Relaxed structures: Pt(001) on SnO2-ended BaSnO3(001) (cubic perovskite structure)

The metal film is strained to fit the substrate, and the learned potential PET-MAD placed it. DFT then relaxed the substrate's upper half and the film's two nearest planes, with the rest of the film rigid.

The substrate's slab alone (8 Ba, 24 O and 8 Sn atoms), relaxed in r2SCAN+rVV10:
40
Lattice="8.2366 0 0 0 8.2366 0 0 0 25.6151" pbc="T T F"
O 2.059 2.059 5.5
O 6.178 2.059 5.5
O 2.059 6.178 5.5
O 6.178 6.178 5.5
Ba 0 0 5.596
Ba 4.118 0 5.596
Ba 0 4.118 5.596
Ba 4.118 4.118 5.596
O 2.059 0 7.537
O 6.177 0 7.537
O 0 2.059 7.537
Sn 2.059 2.059 7.537
O 4.118 2.059 7.537
Sn 6.177 2.059 7.537
O 2.059 4.118 7.537
O 6.177 4.118 7.537
O 0 6.177 7.537
Sn 2.059 6.177 7.537
O 4.118 6.177 7.537
Sn 6.177 6.177 7.537
O 2.059 2.059 9.612
O 6.177 2.059 9.612
O 2.059 6.177 9.612
O 6.177 6.177 9.612
Ba 0 0 9.662
Ba 4.118 0 9.662
Ba 0 4.118 9.662
Ba 4.118 4.118 9.662
Sn 2.059 2.058 11.628
Sn 6.177 2.058 11.628
Sn 2.059 6.177 11.628
Sn 6.177 6.177 11.628
O 2.059 -0.001 11.653
O 6.177 -0.001 11.653
O -0.001 2.058 11.654
O 4.118 2.058 11.654
O 2.059 4.117 11.653
O 6.177 4.117 11.653
O -0.001 6.176 11.654
O 4.118 6.176 11.654

The strained film alone (36 Pt atoms), relaxed in r2SCAN+rVV10:
36
Lattice="8.2366 0 0 0 8.2366 0 0 0 25.6151" pbc="T T F"
Pt 0.949 1.782 13.883
Pt 3.694 1.782 13.883
Pt 6.44 1.782 13.883
Pt 0.949 4.527 13.883
Pt 3.694 4.527 13.883
Pt 6.44 4.527 13.883
Pt 0.949 7.272 13.883
Pt 3.694 7.272 13.883
Pt 6.44 7.272 13.883
Pt 2.322 0.411 15.831
Pt 5.067 0.411 15.831
Pt 7.813 0.411 15.831
Pt 2.322 3.157 15.831
Pt 5.067 3.157 15.831
Pt 7.813 3.157 15.831
Pt 2.322 5.902 15.831
Pt 5.067 5.902 15.831
Pt 7.813 5.902 15.831
Pt 0.95 1.787 17.802
Pt 3.696 1.787 17.802
Pt 6.441 1.787 17.802
Pt 0.95 4.533 17.802
Pt 3.696 4.533 17.802
Pt 6.441 4.533 17.802
Pt 0.95 7.278 17.802
Pt 3.696 7.278 17.802
Pt 6.441 7.278 17.802
Pt 2.323 0.415 19.765
Pt 5.069 0.415 19.765
Pt 7.814 0.415 19.765
Pt 2.323 3.16 19.765
Pt 5.069 3.16 19.765
Pt 7.814 3.16 19.765
Pt 2.323 5.906 19.765
Pt 5.069 5.906 19.765
Pt 7.814 5.906 19.765
